Relaxed structures from a DFT study of the reaction O-H* + Mo(NtBu)2(NMe2)2 → O-Mo(NtBu)(NHtBu)(NMe2)2* (addition across a double bond) on α-cristobalite SiO2(101) with 4.9 single silanols per nm²

They can include metastable forms and reference structures, such as a clean host or a free molecule. Learned potentials proposed many of the starting structures, and made any amorphous part.

A slab (C12H46MoN4O64Si32), relaxed in r2SCAN+rVV10 with the first 40 atoms held:
159
Lattice="12.8567 0 0 -2.0524 12.6918 0 0 0 30" pbc="T T F"
H 7.08 2.814 6
H 3.353 5.987 6
H -0.375 9.16 6
H 8.755 12.333 6
H 1.73 0.184 6.474
H 10.859 3.357 6.474
H 7.132 6.53 6.474
H 3.405 9.703 6.474
O 5.86 1.102 7.332
O 2.133 4.275 7.332
O 11.262 7.448 7.332
O 7.535 10.621 7.332
Si 6.589 2.542 7.355
Si 2.862 5.715 7.355
Si -0.866 8.888 7.355
Si 8.264 12.061 7.355
Si 2.254 0.295 7.843
O 9.267 0.518 7.774
Si 11.383 3.467 7.843
O 5.539 3.691 7.774
Si 7.656 6.64 7.843
O 1.812 6.864 7.774
Si 3.929 9.813 7.843
O 10.941 10.037 7.774
O 0 2.816 7.898
O 9.129 5.989 7.898
O 5.402 9.162 7.898
O 1.675 12.335 7.898
Si 5.232 0.017 8.345
O 2.383 1.84 8.29
Si 1.505 3.19 8.345
O 11.512 5.013 8.29
Si 10.634 6.363 8.345
O 7.785 8.186 8.29
Si 6.907 9.536 8.345
O 4.058 11.358 8.29
O 7.806 2.577 8.414
O 4.078 5.75 8.414
O 0.351 8.923 8.414
O 9.481 12.096 8.414
Si 9.106 1.72 8.852
O 10.408 2.676 8.863
Si 5.377 4.89 8.855
O 6.679 5.847 8.864
Si 1.649 8.065 8.852
O 2.954 9.018 8.865
Si 10.778 11.239 8.852
O -0.774 12.191 8.864
O 5.277 0.66 9.818
O 1.542 3.837 9.821
O 10.664 7.004 9.824
O 6.897 10.159 9.837
O 1.439 7.493 10.348
O 8.924 1.155 10.354
O 5.186 4.307 10.351
O 10.562 10.681 10.353
O 0.109 2.137 11.203
O 9.18 5.351 11.22
O 1.789 11.667 11.227
Si 4.61 0.399 11.256
Si 0.874 3.564 11.257
Si 9.986 6.755 11.26
O 5.482 8.526 11.335
Si 6.267 9.944 11.309
O 3.568 1.598 11.561
O -0.162 4.754 11.6
O 8.985 7.971 11.603
O 5.269 11.161 11.669
Si 9.411 1.378 11.883
Si 5.652 4.508 11.89
Si 1.918 7.686 11.882
Si 11.078 10.865 11.878
O -0.306 10.243 12.05
O 10.883 0.765 12.125
O 7.132 3.91 12.136
O 3.385 7.06 12.103
O 9.531 2.947 12.253
O 5.756 6.072 12.269
O 2.029 9.24 12.3
O -1.66 12.426 12.291
O 5.765 0.453 12.383
Si 12.431 1.124 12.358
O 2.027 3.577 12.393
Si 8.674 4.31 12.363
O 11.143 6.742 12.393
Si 4.92 7.448 12.412
O 7.462 9.962 12.401
Si 1.232 10.651 12.366
Si 3.345 2.696 12.728
Si -0.392 5.878 12.743
O 8.37 0.613 12.849
O 4.611 3.699 12.835
O 0.872 6.883 12.831
Si 8.771 9.087 12.761
O 10.05 10.077 12.849
Si 5.043 12.313 12.793
O -0.198 1.853 13.804
O 8.894 5.011 13.823
O 1.469 11.385 13.784
O 5.029 8.041 13.917
H 0.713 1.818 14.13
O 3.006 1.914 14.121
H 3.273 0.984 14.164
H 9.8 4.979 14.159
O -0.723 5.151 14.165
H 8.674 7.416 14.243
H 5.898 8.321 14.226
O 8.474 8.357 14.183
H -0.418 4.241 14.265
O 4.842 11.696 14.279
H 3.938 11.426 14.485
H -0.067 8.652 14.603
H 1.359 10.784 14.637
H 2.32 8.344 14.854
C -0.121 9.203 15.55
H -0.889 9.971 15.46
H -1.943 12.402 15.467
H 5.858 0.933 15.842
C 2.246 8.824 15.835
N 1.174 9.82 15.839
H 3.212 9.295 16.034
H 4.164 1.182 16.318
H 1.426 1.839 16.261
H -0.419 8.493 16.332
C 10.549 12.312 16.491
H 11.668 0.181 16.571
H 2.077 8.045 16.589
C 5.137 0.842 16.663
H 10.343 11.26 16.695
H 5.068 11.766 16.924
N 3.016 12.156 17.125
N -0.025 12.178 17.233
C 1.009 1.663 17.254
H 0.069 2.211 17.347
Mo 1.368 11.131 17.378
C 0.781 0.164 17.483
H 5.47 1.504 17.474
C 4.285 11.715 17.688
H 1.717 2.054 17.987
H 4.213 10.688 18.045
H 4.582 12.356 18.529
N 1.447 10.179 18.849
C -1.735 12.608 18.919
H 12.222 0.42 19.101
H 0.198 7.836 19.115
H 10.989 11.539 19.094
H 1.055 0.296 19.627
H -0.91 9.141 19.566
H 2.651 7.984 19.737
C -0.033 8.575 19.885
C 1.158 9.516 20.092
C 2.396 8.713 20.508
H 3.249 9.378 20.65
H -0.273 8.049 20.811
H -0.058 11.128 20.876
C 0.827 10.56 21.163
H 1.66 11.255 21.284
H 2.21 8.181 21.444
H 0.635 10.073 22.122

A slab (C12H46MoN4O64Si32), relaxed in r2SCAN+rVV10 with the first 40 atoms held:
159
Lattice="12.8567 0 0 -2.0524 12.6918 0 0 0 30" pbc="T T F"
H 7.08 2.814 6
H 3.353 5.987 6
H -0.375 9.16 6
H 8.755 12.333 6
H 1.73 0.184 6.474
H 10.859 3.357 6.474
H 7.132 6.53 6.474
H 3.405 9.703 6.474
O 5.86 1.102 7.332
O 2.133 4.275 7.332
O 11.262 7.448 7.332
O 7.535 10.621 7.332
Si 6.589 2.542 7.355
Si 2.862 5.715 7.355
Si -0.866 8.888 7.355
Si 8.264 12.061 7.355
Si 2.254 0.295 7.843
O 9.267 0.518 7.774
Si 11.383 3.467 7.843
O 5.539 3.691 7.774
Si 7.656 6.64 7.843
O 1.812 6.864 7.774
Si 3.929 9.813 7.843
O 10.941 10.037 7.774
O 0 2.816 7.898
O 9.129 5.989 7.898
O 5.402 9.162 7.898
O 1.675 12.335 7.898
Si 5.232 0.017 8.345
O 2.383 1.84 8.29
Si 1.505 3.19 8.345
O 11.512 5.013 8.29
Si 10.634 6.363 8.345
O 7.785 8.186 8.29
Si 6.907 9.536 8.345
O 4.058 11.358 8.29
O 7.806 2.577 8.414
O 4.078 5.75 8.414
O 0.351 8.923 8.414
O 9.481 12.096 8.414
Si 9.106 1.721 8.852
O 10.407 2.678 8.862
Si 5.378 4.889 8.851
O 6.678 5.847 8.864
Si 1.652 8.069 8.863
O 2.957 9.018 8.862
Si 10.778 11.238 8.851
O -0.775 12.193 8.864
O 5.258 0.663 9.817
O 1.526 3.835 9.823
O 10.646 7.009 9.823
O 6.927 10.149 9.831
O 5.19 4.281 10.337
O 10.558 10.675 10.349
O 8.932 1.161 10.358
O 1.466 7.555 10.388
O 0.022 2.211 11.24
O 9.12 5.409 11.241
O 1.732 11.706 11.236
Si 4.576 0.426 11.254
Si 0.835 3.612 11.257
Si 9.947 6.802 11.256
O 5.409 8.607 11.346
Si 6.231 10.002 11.275
O 3.55 1.646 11.542
O 5.269 11.276 11.494
O -0.16 4.844 11.573
O 8.958 8.036 11.581
Si 9.375 1.415 11.895
Si 5.625 4.54 11.875
Si 1.898 7.769 11.941
Si 11.043 10.903 11.877
O -0.346 10.287 12.096
O 10.836 0.802 12.198
O 9.497 2.991 12.231
O 7.095 3.951 12.19
O 5.72 6.117 12.171
O 3.358 7.147 12.22
O -1.698 12.474 12.239
O 5.728 0.477 12.384
Si 12.392 1.163 12.384
O 1.983 3.604 12.399
Si 8.643 4.351 12.38
O 11.098 6.791 12.395
Si 4.918 7.497 12.427
O 1.996 9.322 12.379
O 7.404 10.023 12.395
Si 1.182 10.722 12.413
Si 3.314 2.735 12.713
Si -0.423 5.943 12.734
Si 8.718 9.148 12.737
Si 5.017 12.316 12.717
O 8.302 0.676 12.849
O 4.565 3.76 12.826
O 9.993 10.138 12.848
O 0.824 6.963 12.855
O -0.191 1.838 13.847
O 8.895 5.024 13.848
O 1.318 11.549 13.793
O 5.187 8.01 13.941
O 4.806 11.42 14.023
H 3.275 1.017 14.141
H 0.732 1.808 14.138
O 3.005 1.949 14.11
H 9.816 5.009 14.146
O -0.771 5.177 14.133
H -0.422 4.285 14.244
H 6.101 8.236 14.158
O 8.378 8.404 14.15
H 8.686 7.497 14.254
H 1.828 11.27 14.62
H 5.582 2.545 14.904
H 7.238 11.028 15.024
H 5.031 11.633 14.958
H 6.897 1.393 15.201
H 2.01 8.926 15.266
H 3.693 9.451 15.359
C 6.154 2.027 15.681
H 7.518 12.628 15.73
C 2.748 9.436 15.897
C 7.516 11.556 15.938
H 0.235 10.372 16.04
N 2.294 10.8 16.177
H 8.529 11.252 16.21
H 6.679 2.788 16.274
H 3.682 2.615 16.45
H 6.132 9.204 16.407
N 5.263 1.241 16.524
N 5.215 11.669 16.7
H 2.862 8.845 16.816
C 0.95 10.797 16.755
H 0.624 11.816 16.978
C 6.546 11.224 17.078
Mo 3.546 12.1 17.104
C 4.284 2.083 17.194
C 6.495 9.709 17.303
H 7.491 9.326 17.535
H 0.908 10.209 17.681
H 3.616 1.483 17.813
H 4.78 2.825 17.834
H 5.821 9.472 18.129
H 9.043 0.329 18.202
C 6.975 11.941 18.359
H 7.973 11.616 18.658
N 3.223 11.98 18.811
H 6.275 11.719 19.166
H 1.077 11.097 20.147
H 3.217 0.171 20.248
H 3.198 9.716 20.235
C 3.099 11.88 20.24
H 5.459 1.314 20.531
H 4.765 10.507 20.454
H 6.943 0.354 20.607
C 1.61 11.932 20.604
C 3.706 10.556 20.711
C 5.887 0.372 20.878
H 1.481 11.878 21.687
H 3.606 10.456 21.794
H 5.803 0.329 21.966

A slab (C12H46MoN4O64Si32), relaxed in r2SCAN+rVV10 with the first 40 atoms held:
159
Lattice="12.8567 0 0 -2.0524 12.6918 0 0 0 30" pbc="T T F"
H 7.08 2.814 6
H 3.353 5.987 6
H -0.375 9.16 6
H 8.755 12.333 6
H 1.73 0.184 6.474
H 10.859 3.357 6.474
H 7.132 6.53 6.474
H 3.405 9.703 6.474
O 5.86 1.102 7.332
O 2.133 4.275 7.332
O 11.262 7.448 7.332
O 7.535 10.621 7.332
Si 6.589 2.542 7.355
Si 2.862 5.715 7.355
Si -0.866 8.888 7.355
Si 8.264 12.061 7.355
Si 2.254 0.295 7.843
O 9.267 0.518 7.774
Si 11.383 3.467 7.843
O 5.539 3.691 7.774
Si 7.656 6.64 7.843
O 1.812 6.864 7.774
Si 3.929 9.813 7.843
O 10.941 10.037 7.774
O 0 2.816 7.898
O 9.129 5.989 7.898
O 5.402 9.162 7.898
O 1.675 12.335 7.898
Si 5.232 0.017 8.345
O 2.383 1.84 8.29
Si 1.505 3.19 8.345
O 11.512 5.013 8.29
Si 10.634 6.363 8.345
O 7.785 8.186 8.29
Si 6.907 9.536 8.345
O 4.058 11.358 8.29
O 7.806 2.577 8.414
O 4.078 5.75 8.414
O 0.351 8.923 8.414
O 9.481 12.096 8.414
Si 9.106 1.721 8.852
O 10.407 2.678 8.862
Si 5.378 4.889 8.851
O 6.678 5.847 8.864
Si 1.651 8.069 8.862
O 2.957 9.018 8.862
Si 10.778 11.238 8.852
O -0.775 12.193 8.864
O 5.259 0.661 9.818
O 1.524 3.836 9.822
O 10.651 7.007 9.823
O 6.924 10.149 9.832
O 5.19 4.283 10.338
O 10.559 10.674 10.349
O 8.931 1.162 10.358
O 1.462 7.554 10.386
O 0.027 2.207 11.239
O 9.121 5.408 11.239
O 1.738 11.702 11.238
Si 4.58 0.424 11.256
Si 0.835 3.611 11.256
Si 9.95 6.8 11.255
O 5.414 8.603 11.348
Si 6.235 9.997 11.281
O 3.552 1.642 11.544
O 5.271 11.269 11.511
O -0.162 4.84 11.576
O 8.962 8.035 11.572
Si 9.378 1.416 11.893
Si 5.627 4.538 11.876
Si 1.898 7.765 11.937
Si 11.046 10.899 11.878
O -0.342 10.285 12.094
O 10.838 0.8 12.192
O 9.502 2.992 12.231
O 7.097 3.948 12.187
O 5.723 6.115 12.177
O 3.358 7.139 12.206
O -1.697 12.47 12.241
O 5.732 0.477 12.385
Si 12.394 1.159 12.383
O 1.985 3.605 12.396
Si 8.644 4.351 12.377
O 11.098 6.787 12.397
Si 4.915 7.493 12.426
O 2 9.317 12.38
O 7.409 10.017 12.398
Si 1.186 10.717 12.413
Si 3.314 2.734 12.712
Si -0.422 5.941 12.736
Si 8.723 9.14 12.735
Si 5.022 12.318 12.726
O 4.566 3.757 12.825
O 9.998 10.132 12.848
O 8.306 0.679 12.851
O 0.825 6.961 12.855
O -0.195 1.836 13.846
O 8.892 5.026 13.845
O 1.321 11.541 13.795
O 5.164 8.007 13.943
O 4.812 11.44 14.045
H 0.728 1.808 14.138
O 2.996 1.952 14.109
H 9.812 5.01 14.148
O -0.763 5.18 14.14
O 8.392 8.382 14.142
H 3.281 1.025 14.153
H -0.422 4.284 14.246
H 8.687 7.468 14.229
H 6.072 8.236 14.178
H 1.838 11.263 14.615
H 5.482 2.65 14.957
H 5.039 11.686 14.971
H 6.796 1.486 15.192
H 2.074 8.915 15.298
H 7.118 10.5 15.336
H 7.445 12.238 15.288
H 3.746 9.472 15.415
C 6.059 2.1 15.706
C 2.792 9.448 15.936
C 7.458 11.351 15.925
H 0.264 10.323 16.047
N 2.31 10.808 16.19
H 8.489 11.163 16.233
H 6.59 2.834 16.327
N 5.172 1.279 16.52
H 3.577 2.637 16.466
N 5.21 11.814 16.716
C 0.96 10.79 16.754
H 2.898 8.873 16.866
H 0.606 11.808 16.936
Mo 3.517 12.152 17.107
C 4.174 2.09 17.202
C 6.57 11.552 17.159
H 9.089 0.967 17.34
H 6.208 9.437 17.454
H 0.921 10.234 17.7
H 3.505 1.465 17.793
H 4.653 2.818 17.871
C 9.11 0.07 17.961
C 6.578 10.29 18.025
H 8.082 12.601 18.304
H 7.592 10.067 18.365
H 8.467 0.233 18.828
N 3.199 12.029 18.815
H 5.935 10.429 18.896
H 2.063 9.967 20.081
H 0.902 12.222 20.132
C 3.042 11.896 20.238
H 3.821 9.873 20.256
H 3.896 1.003 20.418
C 2.928 10.407 20.581
H 6.424 0.863 20.663
H 5.166 11.973 20.669
C 1.765 12.633 20.657
C 4.256 12.507 20.944
H 2.813 10.274 21.659
H 1.6 12.531 21.732
H 4.133 12.447 22.028

A slab (C12H46MoN4O64Si32), relaxed in r2SCAN+rVV10 with the first 40 atoms held:
159
Lattice="12.8567 0 0 -2.0524 12.6918 0 0 0 30" pbc="T T F"
H 7.08 2.814 6
H 3.353 5.987 6
H -0.375 9.16 6
H 8.755 12.333 6
H 1.73 0.184 6.474
H 10.859 3.357 6.474
H 7.132 6.53 6.474
H 3.405 9.703 6.474
O 5.86 1.102 7.332
O 2.133 4.275 7.332
O 11.262 7.448 7.332
O 7.535 10.621 7.332
Si 6.589 2.542 7.355
Si 2.862 5.715 7.355
Si -0.866 8.888 7.355
Si 8.264 12.061 7.355
Si 2.254 0.294 7.843
O 9.266 0.518 7.774
Si 11.383 3.467 7.843
O 5.539 3.691 7.774
Si 7.656 6.64 7.843
O 1.812 6.864 7.774
Si 3.929 9.813 7.843
O 10.942 10.037 7.774
O 0 2.816 7.898
O 9.129 5.989 7.898
O 5.402 9.162 7.898
O 1.675 12.335 7.898
Si 5.232 0.017 8.345
O 2.383 1.84 8.29
Si 1.505 3.19 8.345
O 11.512 5.013 8.29
Si 10.634 6.363 8.345
O 7.785 8.186 8.29
Si 6.907 9.536 8.345
O 4.058 11.358 8.29
O 7.806 2.577 8.414
O 4.078 5.75 8.414
O 0.351 8.923 8.414
O 9.48 12.096 8.414
Si 10.776 11.238 8.848
Si 9.109 1.721 8.852
O 10.408 2.679 8.863
Si 5.376 4.89 8.859
O 6.68 5.845 8.865
Si 1.65 8.066 8.854
O 2.955 9.018 8.865
O -0.775 12.189 8.866
O 5.234 0.638 9.841
O 1.524 3.865 9.801
O 10.669 7.001 9.826
O 6.946 10.166 9.825
O 10.534 10.659 10.335
O 8.948 1.153 10.356
O 5.181 4.324 10.365
O 1.456 7.51 10.361
O 0.133 2.143 11.206
Si 0.876 3.584 11.241
O 9.195 5.336 11.222
O 5.487 8.492 11.233
Si 4.604 0.382 11.311
Si 9.992 6.745 11.261
Si 6.27 9.913 11.261
O 1.749 11.665 11.26
O -0.181 4.756 11.591
O 8.976 7.951 11.6
O 5.257 11.123 11.581
O 3.599 1.588 11.696
Si 9.423 1.37 11.89
Si 5.65 4.516 11.906
Si 1.916 7.7 11.902
Si 11.047 10.846 11.856
O -0.351 10.188 12.026
O 7.133 3.922 12.141
O 3.396 7.105 12.143
O 10.903 0.785 12.157
O -1.663 12.407 12.246
O 9.52 2.937 12.275
O 2.059 3.646 12.328
O 5.76 6.082 12.295
O 2.004 9.251 12.342
O 5.788 0.368 12.416
Si 12.465 1.123 12.359
Si 8.676 4.307 12.368
O 11.141 6.744 12.402
Si 4.944 7.471 12.376
O 7.424 9.925 12.395
Si 1.167 10.64 12.374
Si -0.392 5.876 12.741
Si 8.746 9.068 12.749
O 8.372 0.581 12.824
Si 3.326 2.748 12.799
O 0.877 6.873 12.832
O 10.009 10.075 12.836
Si 5.083 12.23 12.757
O 4.627 3.719 12.876
O -0.114 1.821 13.809
O 8.901 5.015 13.826
O 5.15 8.18 13.833
O 1.32 11.419 13.77
H 0.821 1.823 14.092
H 6.064 8.234 14.147
O 2.809 2.169 14.208
H 9.809 4.975 14.156
O -0.716 5.139 14.162
H 8.701 7.412 14.25
O 8.428 8.334 14.17
H 4.775 10.553 14.192
O 5.006 11.489 14.196
H -0.389 4.235 14.254
H 1.182 11.047 14.672
H 3.249 1.582 14.892
H 0.226 8.669 14.934
H 2.701 9.254 14.855
H 10.168 12.191 14.915
H -1.358 11.022 14.989
H 5.64 1.51 15.412
H 3.225 12.472 15.437
C 10.824 11.63 15.587
C 2.78 9.054 15.924
C 5.226 0.694 16.021
H 3.091 8.015 16.044
C 0.347 8.427 15.992
H 0.61 7.37 16.063
H 10.193 10.962 16.189
H 3.555 9.7 16.344
N 3.842 0.996 16.378
H 12.184 1.377 16.397
N 1.064 10.683 16.433
N -1.283 12.549 16.43
H 4.117 3.082 16.486
H -0.608 8.589 16.495
C 1.441 9.295 16.629
H 5.862 0.587 16.909
C -0.106 0.786 17.125
C 3.75 2.258 17.109
Mo 0.542 12.255 17.058
H 2.711 2.481 17.365
H 12.034 0.253 17.765
H 0.468 1.47 17.751
H 4.338 2.231 18.035
C 1.569 8.982 18.117
H 1.832 7.931 18.26
H 0.627 9.182 18.631
H 2.346 9.602 18.567
N 0.547 12.333 18.799
C 0.481 12.36 20.235
H 1.253 1.419 20.269
H 2.984 1.788 20.335
H -1.584 11.704 20.266
H -0.407 10.387 20.385
H 2.061 10.902 20.514
H 2.626 12.579 20.452
C 2.211 1.1 20.681
C -0.627 11.408 20.698
C 1.831 11.924 20.813
H 2.156 1.156 21.77
H -0.712 11.428 21.786
H 1.809 11.972 21.905

A slab (H16O64Si32), relaxed in r2SCAN+rVV10 with the first 40 atoms held:
112
Lattice="12.8567 0 0 -2.0524 12.6918 0 0 0 30" pbc="T T F"
H 7.08 2.814 6
H 3.353 5.987 6
H -0.375 9.16 6
H 8.755 12.333 6
H 1.73 0.184 6.474
H 10.859 3.357 6.474
H 7.132 6.53 6.474
H 3.405 9.703 6.474
O 5.86 1.102 7.332
O 2.133 4.275 7.332
O 11.262 7.448 7.332
O 7.535 10.621 7.332
Si 6.589 2.542 7.355
Si 2.862 5.715 7.355
Si -0.866 8.888 7.355
Si 8.264 12.061 7.355
Si 2.254 0.294 7.843
O 9.266 0.518 7.774
Si 11.383 3.467 7.843
O 5.539 3.691 7.774
Si 7.656 6.64 7.843
O 1.812 6.864 7.774
Si 3.929 9.813 7.843
O 10.942 10.037 7.774
O 0 2.816 7.898
O 9.129 5.989 7.898
O 5.402 9.162 7.898
O 1.675 12.335 7.898
Si 5.232 0.017 8.345
O 2.383 1.84 8.29
Si 1.505 3.19 8.345
O 11.512 5.013 8.29
Si 10.634 6.363 8.345
O 7.785 8.186 8.29
Si 6.907 9.536 8.345
O 4.058 11.358 8.29
O 7.806 2.577 8.414
O 4.078 5.75 8.414
O 0.351 8.923 8.414
O 9.48 12.096 8.414
Si 10.775 11.238 8.85
Si 9.107 1.72 8.853
O 10.408 2.676 8.863
Si 5.378 4.893 8.854
O 6.68 5.848 8.863
Si 1.649 8.066 8.855
O 2.953 9.02 8.865
O -0.773 12.187 8.866
O 5.256 0.622 9.842
O 1.534 3.827 9.826
O 10.669 7.01 9.819
O 6.926 10.179 9.823
O 10.53 10.663 10.338
O 8.929 1.154 10.353
O 5.191 4.33 10.358
O 1.45 7.508 10.36
O 0.12 2.125 11.235
O 9.207 5.332 11.208
O 5.466 8.519 11.235
Si 4.616 0.395 11.303
Si 0.874 3.558 11.268
Si 9.991 6.748 11.254
Si 6.259 9.933 11.267
O 1.739 11.689 11.309
O 3.614 1.623 11.621
O -0.164 4.748 11.607
O 8.968 7.947 11.59
O 5.251 11.143 11.614
Si 9.409 1.369 11.886
Si 5.67 4.544 11.893
Si 1.918 7.688 11.9
Si 11.036 10.834 11.864
O -0.352 10.183 12.014
O 10.882 0.755 12.128
O 7.143 3.935 12.133
O 3.398 7.094 12.124
O 9.529 2.936 12.263
O 5.78 6.11 12.274
O 2.009 9.244 12.337
O -1.672 12.39 12.273
O 5.771 0.398 12.431
Si 12.434 1.097 12.375
O 2.033 3.592 12.396
Si 8.691 4.31 12.363
O 11.149 6.753 12.384
Si 4.94 7.484 12.373
O 7.425 9.933 12.387
Si 1.161 10.618 12.371
Si -0.396 5.879 12.745
Si 8.734 9.058 12.748
O 8.355 0.603 12.832
Si 3.365 2.748 12.759
O 4.623 3.76 12.845
O 0.879 6.871 12.836
O 10.01 10.049 12.839
Si 5.066 12.254 12.787
O -0.189 1.786 13.834
O 8.917 5.024 13.814
O 5.125 8.185 13.834
O 1.288 11.352 13.822
H 0.716 1.746 14.173
O 3.021 2.036 14.183
H 9.817 4.969 14.165
O -0.753 5.165 14.165
H 6.025 8.201 14.185
O 8.392 8.318 14.156
O 4.938 11.548 14.233
H -0.392 4.286 14.323
H 8.688 7.406 14.259
H 4.792 10.597 14.253
H 3.484 1.216 14.384
H 1.169 10.818 14.609

A slab (C12H46MoN4O64Si32), relaxed in r2SCAN+rVV10 with the first 40 atoms held:
159
Lattice="12.8567 0 0 -2.0524 12.6918 0 0 0 30" pbc="T T F"
H 7.08 2.814 6
H 3.353 5.987 6
H -0.375 9.16 6
H 8.755 12.333 6
H 1.73 0.184 6.474
H 10.859 3.357 6.474
H 7.132 6.53 6.474
H 3.405 9.703 6.474
O 5.86 1.102 7.332
O 2.133 4.275 7.332
O 11.262 7.448 7.332
O 7.535 10.621 7.332
Si 6.589 2.542 7.355
Si 2.862 5.715 7.355
Si -0.866 8.888 7.355
Si 8.264 12.061 7.355
Si 2.254 0.295 7.843
O 9.267 0.518 7.774
Si 11.383 3.467 7.843
O 5.539 3.691 7.774
Si 7.656 6.64 7.843
O 1.812 6.864 7.774
Si 3.929 9.813 7.843
O 10.941 10.037 7.774
O 0 2.816 7.898
O 9.129 5.989 7.898
O 5.402 9.162 7.898
O 1.675 12.335 7.898
Si 5.232 0.017 8.345
O 2.383 1.84 8.29
Si 1.505 3.19 8.345
O 11.512 5.013 8.29
Si 10.634 6.363 8.345
O 7.785 8.186 8.29
Si 6.907 9.536 8.345
O 4.058 11.358 8.29
O 7.806 2.577 8.414
O 4.078 5.75 8.414
O 0.351 8.923 8.414
O 9.481 12.096 8.414
Si 1.651 8.066 8.85
Si 10.778 11.239 8.846
Si 9.112 1.722 8.856
O 10.406 2.684 8.862
Si 5.374 4.889 8.863
O 6.679 5.845 8.862
O 2.954 9.021 8.864
O -0.773 12.188 8.865
O 5.218 0.619 9.844
O 1.51 3.881 9.79
O 10.659 6.999 9.828
O 6.939 10.174 9.824
O 10.546 10.659 10.335
O 8.986 1.16 10.37
O 5.178 4.336 10.37
O 1.458 7.501 10.352
O 0.118 2.189 11.227
Si 0.865 3.632 11.238
O 9.142 5.363 11.226
O 5.43 8.528 11.215
Si 6.233 9.936 11.246
Si 4.56 0.47 11.317
Si 9.96 6.76 11.253
O 1.695 11.756 11.387
O 3.601 1.72 11.617
O -0.21 4.808 11.553
O 8.952 7.983 11.567
O 5.232 11.161 11.559
Si 9.435 1.4 11.913
Si 5.602 4.539 11.925
Si 1.898 7.726 11.892
Si 11.033 10.877 11.859
O -0.372 10.218 12.082
O 7.087 3.948 12.182
O 3.368 7.128 12.179
O -1.679 12.434 12.238
O 10.916 0.86 12.254
O 9.475 2.97 12.287
O 2.034 3.741 12.324
O 5.744 6.12 12.278
O 2.002 9.285 12.29
O 5.775 0.456 12.403
Si 12.497 1.174 12.406
Si 8.629 4.337 12.381
O 11.096 6.762 12.409
Si 4.92 7.499 12.366
O 7.372 9.929 12.399
Si 1.148 10.657 12.442
Si -0.417 5.905 12.72
Si 8.715 9.092 12.72
Si 5.049 12.282 12.716
O 8.373 0.582 12.822
Si 3.262 2.779 12.84
O 0.835 6.927 12.821
O 9.96 10.118 12.818
O 4.569 3.786 12.9
O 0.039 1.831 13.839
O 8.876 5.059 13.833
O 5.16 8.23 13.816
O 1.306 11.214 13.939
H 1.026 1.921 13.983
H 9.79 5.011 14.148
O -0.719 5.168 14.145
H 6.081 8.255 14.111
O 8.439 8.339 14.146
H 4.803 10.561 14.101
O 2.809 2.067 14.165
H 8.66 7.398 14.181
O 4.857 11.524 14.152
H -0.327 4.293 14.266
H 11.374 8.772 14.285
H 0.242 8.684 14.608
H 3.014 12.541 14.849
H 3.865 0.981 14.919
H 5.756 2.541 14.856
H 2.831 8.319 14.917
H 6.968 1.263 15.074
C -0.722 8.912 15.055
H 10.539 11.689 15.375
N 4.43 0.309 15.501
C 6.273 1.924 15.593
H 10.03 10.019 15.609
N -0.746 10.267 15.568
H 1.642 1.088 15.807
H 1.54 7.468 15.792
Mo 0.911 11.283 15.85
C 2.545 7.88 15.872
H -0.91 8.183 15.858
C 10.782 10.756 15.896
H 3.237 7.063 16.083
H 6.863 2.581 16.236
H 4.547 9.705 16.331
C 5.275 1.122 16.435
H 3.77 2.671 16.535
N 1.908 10.115 16.602
C 1.403 0.821 16.84
H 4.593 12.188 16.817
H 0.325 0.648 16.919
C 2.634 8.921 16.992
H 10.698 10.942 16.973
C 4.397 2.091 17.215
C 4.097 9.301 17.238
N 0.097 12.339 17.256
C 6.02 0.191 17.38
H 1.66 1.684 17.462
H 4.651 8.407 17.529
H 5.031 2.778 17.779
H 3.764 1.563 17.926
H 6.663 0.77 18.047
H 4.181 10.043 18.031
H 3.266 12.307 17.988
H 0.938 8.178 18.118
C 1.996 8.386 18.277
H 2.493 7.46 18.571
C 0.065 12.1 18.682
H 0.605 11.189 18.928
H -0.971 12.003 19.028
H 2.098 9.107 19.091
H 2.564 0.25 19.227
